Relaxed crystal structures

Ca2Ir2Ga (Immm), relaxed in r2SCAN:
{"group": "Immm", "cell": {"a": 4.019, "b": 5.669, "c": 8.947}, "sites": [["Ca", "4i", 0, 0, 0.2958], ["Ir", "4g", 0, 0.2737, 0], ["Ga", "2b", 0, 0.5, 0.5]]}

Sm2Ir2Cd (Immm), relaxed in r2SCAN:
{"group": "Immm", "cell": {"a": 4.452, "b": 5.944, "c": 8.371}, "sites": [["Sm", "4i", 0, 0, 0.2899], ["Ir", "4g", 0, 0.2899, 0], ["Cd", "2b", 0, 0.5, 0.5]]}

Tb2Ir2Cu (Immm), relaxed in r2SCAN:
{"group": "Immm", "cell": {"a": 4.181, "b": 5.696, "c": 8.179}, "sites": [["Tb", "4i", 0, 0, 0.2956], ["Ir", "4g", 0, 0.2686, 0], ["Cu", "2b", 0, 0.5, 0.5]]}

LiDy2Ir2 (Immm), relaxed in r2SCAN:
{"group": "Immm", "cell": {"a": 4.18, "b": 5.814, "c": 8.059}, "sites": [["Li", "2a", 0, 0, 0], ["Dy", "4j", 0.5, 0, 0.2934], ["Ir", "4h", 0, 0.2265, 0.5]]}

Sm2Ir2Ga (Immm), relaxed in r2SCAN:
{"group": "Immm", "cell": {"a": 4.157, "b": 5.833, "c": 8.604}, "sites": [["Sm", "4i", 0, 0, 0.3023], ["Ir", "4g", 0, 0.2596, 0], ["Ga", "2b", 0, 0.5, 0.5]]}

Sm2Ir2Ge (Immm), relaxed in r2SCAN:
{"group": "Immm", "cell": {"a": 4.139, "b": 5.756, "c": 8.731}, "sites": [["Sm", "4i", 0, 0, 0.3011], ["Ir", "4g", 0, 0.2605, 0], ["Ge", "2b", 0, 0.5, 0.5]]}
